Relaxed point defects in Ga2Te5 (I4/m)

Each is one defect in a periodic cell, named by the atoms that it adds and removes. Nearby atoms may have rearranged, and its site needn't be the most stable one. Unless it was free, the lattice is the bulk crystal's, which may come from another functional.

One interstitial H atom (Ga16HTe40, charge +1), relaxed in r2SCAN+rVV10:
57
Lattice="8.0043 -8.0043 6.8624 8.0043 8.0043 6.8624 -8.0043 -8.0043 6.8624" pbc="T T T"
H 0.006 -0.014 1.458
Te -4.001 -4.003 3.435
Te 4.006 -4.001 3.436
Te 1.372 -2.52 3.443
Te 2.522 1.371 3.423
Ga 0.001 -4.009 5.157
Ga 3.996 0.003 5.157
Te 0.001 -8.004 6.866
Te -2.629 -6.514 6.873
Te 5.344 -6.514 6.882
Te 1.482 -5.364 6.886
Te -1.483 -2.634 6.852
Te 6.516 -2.63 6.857
Te 2.634 -1.483 6.864
Te 0 0.001 6.868
Te 8.005 0.001 6.867
Te 5.364 1.481 6.875
Te 6.516 5.342 6.859
Ga -3.978 -7.986 8.597
Ga 3.992 -8.04 8.598
Ga -0.013 -3.993 8.581
Ga 7.974 -3.978 8.601
Ga 4.005 -0.018 8.581
Ga 8.03 3.993 8.596
Te 1.368 -10.521 10.306
Te -2.518 -9.365 10.315
Te 5.486 -9.374 10.32
Te 2.522 -6.64 10.283
Te -1.366 -5.485 10.297
Te 6.636 -5.485 10.302
Te 4.002 -4.002 10.298
Te 12.007 -3.999 10.298
Te 1.364 -2.524 10.307
Te 9.368 -2.52 10.305
Te 5.488 -1.366 10.315
Te 2.526 1.364 10.29
Te 10.525 1.368 10.289
Te 6.643 2.523 10.293
Ga -0.006 -11.988 12.013
Ga 4 -7.988 12.02
Ga 0.019 -4.033 12.009
Ga 8.019 -4.012 12.021
Ga 4.023 0.02 12.01
Ga 11.98 -0.005 12.013
Te 0.002 0 13.497
Te 2.642 -9.483 13.731
Te 5.372 -6.518 13.736
Te 1.494 -5.374 13.745
Te 9.491 -5.369 13.749
Te 6.525 -2.64 13.716
Te 2.666 -1.491 13.733
Te 10.637 -1.491 13.729
Te 1.491 -13.345 13.757
Ga 4.01 -8 15.445
Ga 8.01 -3.994 15.445
Te 5.48 -9.367 17.183
Te 6.644 -5.478 17.166

One interstitial H atom (Ga16HTe40, charge -1), loosely relaxed in r2SCAN+rVV10:
57
Lattice="8.0043 -8.0043 6.8624 8.0043 8.0043 6.8624 -8.0043 -8.0043 6.8624" pbc="T T T"
Te 1.371 -2.481 3.443
Te 2.499 1.371 3.43
H 2.062 -5.947 5.157
Ga -0.028 -3.904 5.182
Ga 3.984 0.034 5.168
Te 5.364 -6.515 6.802
Te 1.498 -5.3 6.843
Te 6.503 -2.618 6.802
Te -1.521 -2.546 6.847
Te 0.004 -7.978 6.882
Te -2.639 -6.506 6.892
Te 2.63 -1.458 6.879
Te 5.359 1.515 6.866
Te 6.522 5.38 6.859
Ga 4.016 -7.988 8.543
Ga 7.975 -3.977 8.547
Ga -4.023 -8.014 8.587
Ga -0.062 -3.972 8.637
Ga 4.019 0.021 8.589
Ga 8.002 4.032 8.601
Te 2.518 -6.603 10.234
Te 9.375 -2.493 10.246
Te 4.013 -11.985 10.289
Te 1.381 -10.484 10.306
Te -2.52 -9.342 10.333
Te 5.491 -9.337 10.288
Te 6.647 -5.47 10.277
Te 3.986 -3.968 10.274
Te 11.995 -4.008 10.33
Te 5.492 -1.338 10.331
Te 2.521 1.395 10.287
Te 10.53 1.362 10.318
Te 6.657 2.55 10.337
Te -1.409 -5.507 10.393
Te 1.364 -2.478 10.384
Ga 0.007 -11.993 11.986
Ga 3.996 -7.955 11.966
Ga 0.005 -4.014 12.039
Ga 8.027 -3.982 11.967
Ga 12.053 -0.062 11.957
Ga 3.999 0.039 12.018
Te 2.635 -9.482 13.627
Te 5.398 -6.454 13.616
Te 0 -15.991 13.716
Te 1.48 -13.352 13.717
Te 0.013 -7.996 13.732
Te 8.006 -7.95 13.669
Te 9.507 -5.326 13.702
Te 6.539 -2.599 13.665
Te 2.633 -1.476 13.7
Te 10.644 -1.472 13.696
Te 1.486 -5.361 13.769
Ga 4.052 -7.983 15.375
Ga 8.038 -3.933 15.408
Te 5.527 -9.421 17.14
Te 6.655 -5.444 17.101
Te 4.026 -3.969 17.121

One interstitial H atom (Ga16HTe40, atomic moments summing to 0.6 μB), loosely relaxed in r2SCAN+rVV10:
57
Lattice="8.0043 -8.0043 6.8624 8.0043 8.0043 6.8624 -8.0043 -8.0043 6.8624" pbc="T T T"
Te 1.369 -2.491 3.443
Te 2.507 1.373 3.42
H 2.052 -5.944 5.161
Ga -0.041 -3.923 5.162
Ga 3.99 0.03 5.159
Te 5.366 -6.505 6.824
Te 1.471 -5.321 6.846
Te -1.518 -2.563 6.847
Te 6.511 -2.619 6.82
Te -0.02 -7.999 6.868
Te 8.008 -7.989 6.877
Te -2.64 -6.507 6.878
Te 2.633 -1.457 6.871
Te 8.003 0.019 6.874
Te 5.366 1.505 6.87
Te 6.528 5.381 6.851
Ga 4.008 -7.983 8.549
Ga -4.014 -8 8.577
Ga 7.991 -3.97 8.552
Ga -0.076 -3.901 8.637
Ga 4.011 0.018 8.585
Ga 8.007 4.032 8.59
Te 2.521 -6.605 10.247
Te -3.963 -11.961 10.268
Te 4.005 -11.982 10.275
Te 1.371 -10.492 10.288
Te -2.521 -9.338 10.314
Te 5.482 -9.337 10.286
Te -1.376 -5.482 10.327
Te 6.646 -5.462 10.272
Te 4.006 -3.982 10.273
Te 11.991 -4.012 10.299
Te 1.374 -2.479 10.347
Te 9.378 -2.498 10.263
Te 5.49 -1.338 10.314
Te 2.523 1.393 10.281
Te 10.544 1.372 10.3
Te 6.648 2.551 10.311
Ga 0.009 -11.988 11.992
Ga 3.994 -7.959 11.977
Ga 0.014 -4.004 12.025
Ga 8.022 -3.982 11.979
Ga 3.998 0.03 12.01
Ga 12.052 -0.034 11.98
Te 1.479 -13.351 13.723
Te 2.635 -9.473 13.663
Te 8.023 -7.944 13.694
Te 5.38 -6.478 13.675
Te 9.502 -5.328 13.718
Te 6.528 -2.612 13.681
Te 2.637 -1.47 13.713
Te 10.646 -1.468 13.701
Te 1.484 -5.357 13.757
Ga 4.077 -8.042 15.376
Ga 8.019 -3.952 15.419
Te 6.653 -5.451 17.12
Te 5.523 -9.394 17.154
